Relaxed surfaces of Y4Mg3Rh2 (P2/m)

Miller indices refer to the conventional cell with roughly a = 7.5 Å, b = 3.7 Å, c = 8.2 Å, beta = 107.5°. A slab's termination, or an adsorbate's site, needn't be the most stable one. Unless it was free, the lattice is the bulk crystal's, which may come from another functional.

A (100) slab (12 Mg, 8 Rh and 16 Y atoms), relaxed in r2SCAN:
36
Lattice="3.7234 0 0 0 16.5795 0 0 0 29.8059" pbc="T T F"
Mg 1.862 15.896 8.072
Y 0 2.191 8.203
Y 0 10.644 8.249
Mg 1.862 4.597 9.818
Mg 1.862 13.076 9.798
Rh 1.862 1.759 9.953
Rh 1.862 10.294 9.994
Y 0 7.781 10.574
Y 0 15.998 10.729
Y 0 11.075 12.012
Y 0 2.74 12.056
Rh 1.862 8.774 12.429
Rh 1.862 0.55 12.563
Mg 1.862 5.765 12.678
Mg 1.862 14.053 12.765
Y 0 7.969 14.297
Y 0 16.304 14.39
Mg 1.862 2.243 14.935
Mg 1.862 10.49 14.87
Y 0 13.009 15.416
Y 0 4.764 15.509
Mg 1.862 15.26 17.04
Mg 1.862 6.968 17.128
Rh 1.862 12.183 17.243
Rh 1.862 3.96 17.377
Y 0 9.993 17.749
Y 0 1.659 17.794
Y 0 13.315 19.077
Y 0 4.952 19.232
Rh 1.862 2.439 19.812
Rh 1.862 10.974 19.853
Mg 1.862 8.137 19.988
Mg 1.862 16.237 20.008
Y 0 2.089 21.557
Y 0 10.543 21.603
Mg 1.862 13.417 21.734

A (100) slab with CH3 added as an adsorbate (1 C, 3 H, 24 Mg, 16 Rh and 32 Y atoms), relaxed in r2SCAN with the first 38 atoms held:
76
Lattice="7.4469 0 0 0 16.5795 0 0 0 29.8059" pbc="T T F"
Mg 1.862 15.896 6.822
Mg 5.585 15.896 6.822
Y 0 2.191 6.953
Y 3.723 2.191 6.953
Y 0 10.644 6.999
Y 3.723 10.644 6.999
Mg 1.862 13.076 8.548
Mg 5.585 13.076 8.548
Mg 1.862 4.597 8.568
Mg 5.585 4.597 8.568
Rh 1.862 1.759 8.703
Rh 5.585 1.759 8.703
Rh 1.862 10.294 8.744
Rh 5.585 10.294 8.744
Y 0 7.781 9.324
Y 3.723 7.781 9.324
Y 0 15.998 9.479
Y 3.723 15.998 9.479
Y 0 2.74 10.806
Y 3.723 2.74 10.806
Y 0 11.075 10.762
Y 3.723 11.075 10.762
Rh 1.862 8.774 11.179
Rh 5.585 8.774 11.179
Rh 1.862 0.55 11.313
Rh 5.585 0.55 11.313
Mg 1.862 5.765 11.428
Mg 5.585 5.765 11.428
Mg 1.862 14.053 11.515
Mg 5.585 14.053 11.515
Y 0 7.969 13.047
Y 3.723 7.969 13.047
Y 0 16.304 13.14
Y 3.723 16.304 13.14
Mg 1.862 10.49 13.62
Mg 5.585 10.49 13.62
Mg 1.862 2.243 13.685
Mg 5.585 2.243 13.685
Y 0.001 13.003 14.182
Y 3.722 13.003 14.182
Y 3.725 4.762 14.263
Y 7.445 4.762 14.263
Mg 1.862 15.264 15.82
Mg 5.585 15.258 15.791
Mg 1.862 6.962 15.894
Mg 5.585 6.959 15.899
Rh 1.862 12.185 16.009
Rh 5.585 12.172 16.002
Rh 1.862 3.959 16.109
Rh 5.585 3.97 16.11
Y 3.724 9.994 16.508
Y 7.446 9.994 16.508
Y 0.037 1.659 16.56
Y 3.686 1.659 16.56
Y 3.727 13.312 17.847
Y 7.444 13.312 17.847
Y 0.013 4.93 18.002
Y 3.711 4.93 18.002
Rh 5.585 2.431 18.478
Rh 1.862 2.476 18.591
Rh 1.862 10.978 18.616
Rh 5.585 10.98 18.616
Mg 1.862 8.139 18.75
Mg 5.585 16.222 18.715
Mg 5.585 8.138 18.754
Mg 1.862 16.288 18.847
Y 3.866 2.091 20.391
Y 7.304 2.091 20.391
Y 3.724 10.557 20.365
Y 7.446 10.557 20.365
Mg 1.862 13.43 20.501
Mg 5.585 13.448 20.498
C 5.585 2.07 22.309
H 5.585 3.114 22.67
H 4.733 1.593 22.825
H 6.437 1.593 22.825
